Relaxed structures: Cu3VS3Se

In Cu3VS3Se, one S atom in 12 was replaced by Br or Sb. All runs used one cell of 32 atoms, in which the atoms and the lattice relaxed.

Br substituting for S in Cu3VS3Se (R3m), 1 in 12, spin-polarized, relaxed in r2SCAN:
32
Lattice="0.0061 -0.0035 -9.3162 0.044 9.0272 3.1089 7.7457 -4.472 3.0984" pbc="T T T"
Cu 1.971 1.165 -6.197
S 5.94 -3.43 -5.387
S 3.922 0.228 -5.42
S 2.081 3.312 -5.393
V 3.893 2.301 -4.652
V 7.731 -4.463 -4.627
Cu 4.221 0.126 -3.207
Cu 5.778 -3.336 -3.115
Cu 1.894 3.381 -3.124
Cu 5.877 3.464 -3.116
Se 7.746 -4.472 -2.288
S 5.716 -1.21 -2.272
Br 1.897 -1.095 -2.342
Se 3.916 2.3 -2.303
S 7.771 2.482 -2.256
S 1.808 5.517 -2.311
V 3.88 -2.24 -1.511
Cu 2.046 5.309 -0.098
Cu 5.859 -1.032 -0.001
Cu 7.766 2.266 0.011
Cu 1.914 -1.105 0.179
Se 3.89 -2.246 0.824
S 7.735 -2.046 0.817
S 5.962 1.097 0.814
S 3.95 4.682 0.837
S 1.78 1.056 0.853
V 7.743 0.034 1.555
Cu 7.728 -2.267 3.091
Cu 5.809 1.224 3.083
Cu 3.867 4.469 3.108
Se 7.756 0.014 3.904
S 5.683 3.351 3.926

Br substituting for S in Cu3VS3Se (R3m), 1 in 12, spin-polarized, relaxed in PBEsol:
32
Lattice="0.0101 -0.0058 -9.1704 0.0259 8.9079 3.0625 7.6655 -4.4257 3.0454" pbc="T T T"
Cu 1.95 1.142 -6.099
S 5.872 -3.39 -5.335
S 3.869 0.183 -5.34
S 2.048 3.275 -5.323
V 7.658 -4.421 -4.566
V 3.852 2.255 -4.578
Cu 5.723 -3.304 -3.085
Cu 4.07 0.076 -3.12
Cu 1.884 3.345 -3.071
Cu 5.812 3.393 -3.074
S 5.656 -1.194 -2.253
Br 1.87 -1.08 -2.339
S 1.802 5.466 -2.278
Se 7.663 -4.424 -2.227
Se 3.868 2.263 -2.231
S 7.685 2.405 -2.24
V 3.835 -2.214 -1.506
Cu 1.995 5.346 -0.058
Cu 5.792 -1.053 -0.003
Cu 7.677 2.223 0.008
Cu 1.907 -1.101 0.187
Se 3.864 -2.231 0.842
S 7.665 -2.055 0.782
S 1.785 1.05 0.823
S 5.879 1.071 0.785
S 3.888 4.606 0.809
V 7.664 0.019 1.53
Cu 7.659 -2.248 3.034
Cu 5.737 1.178 3.037
Cu 3.834 4.418 3.059
S 5.638 3.297 3.845
Se 7.666 0.001 3.877

Sb substituting for S in Cu3VS3Se (R3m), 1 in 12, relaxed in r2SCAN:
32
Lattice="0.0197 -0.0114 -9.3099 0.0217 9.0031 3.1144 7.7447 -4.4714 3.0811" pbc="T T T"
Cu 1.982 1.159 -6.189
S 5.963 -3.443 -5.395
S 3.92 0.204 -5.402
S 2.122 3.303 -5.396
S 0.034 6.926 -5.338
V 3.923 2.275 -4.654
V 7.751 -4.475 -4.626
Cu 5.783 -3.339 -3.128
Cu 3.997 0.008 -3.145
Cu 1.918 3.38 -3.127
Cu 5.887 3.431 -3.123
Sb 1.78 -1.028 -2.407
Se 7.751 -4.475 -2.292
S 5.699 -1.214 -2.285
Se 3.921 2.269 -2.315
S 0.021 2.397 -2.285
S 1.805 5.506 -2.288
V 3.886 -2.244 -1.536
Cu 5.864 -1.097 -0.018
Cu 7.754 2.236 0.007
Cu 2.013 5.538 -0.031
Cu 1.93 -1.114 0.126
Se 3.912 -2.259 0.819
S 5.966 1.043 0.8
Se 0.017 4.473 0.799
S 3.923 4.674 0.829
S 1.785 1.039 0.857
V 7.758 -0.004 1.541
Cu 7.739 -2.282 3.073
Cu 5.798 1.18 3.069
Cu 3.904 4.474 3.097
S 5.701 3.315 3.911

Sb substituting for S in Cu3VS3Se (R3m), 1 in 12, relaxed in PBEsol:
32
Lattice="0.0217 -0.0125 -9.1848 0.0226 8.8963 3.0738 7.6489 -4.4161 3.0372" pbc="T T T"
Cu 1.958 1.144 -6.104
S 5.872 -3.39 -5.331
Se 0.012 -0.007 -5.263
S 3.874 0.181 -5.342
S 2.083 3.277 -5.336
S 0.037 6.823 -5.277
V 7.657 -4.421 -4.562
V 3.881 2.249 -4.593
Cu 5.714 -3.299 -3.081
Cu 3.946 0.009 -3.104
Cu 1.899 3.338 -3.086
Cu 5.816 3.391 -3.08
Sb 1.718 -0.992 -2.396
S 5.647 -1.191 -2.265
Se 3.874 2.24 -2.255
S 0.025 2.34 -2.264
S 1.803 5.451 -2.268
V 3.833 -2.213 -1.517
Cu 5.791 -1.089 -0.019
Cu 7.66 2.212 0.007
Cu 1.988 5.474 -0.031
Cu 1.906 -1.101 0.123
Se 3.866 -2.232 0.836
S 1.781 1.036 0.834
S 5.875 1.038 0.775
Se 0.019 4.421 0.819
S 3.877 4.601 0.809
V 7.664 -0.005 1.518
Cu 7.643 -2.252 3.031
Cu 5.73 1.167 3.025
Cu 3.861 4.426 3.055
S 5.658 3.288 3.847
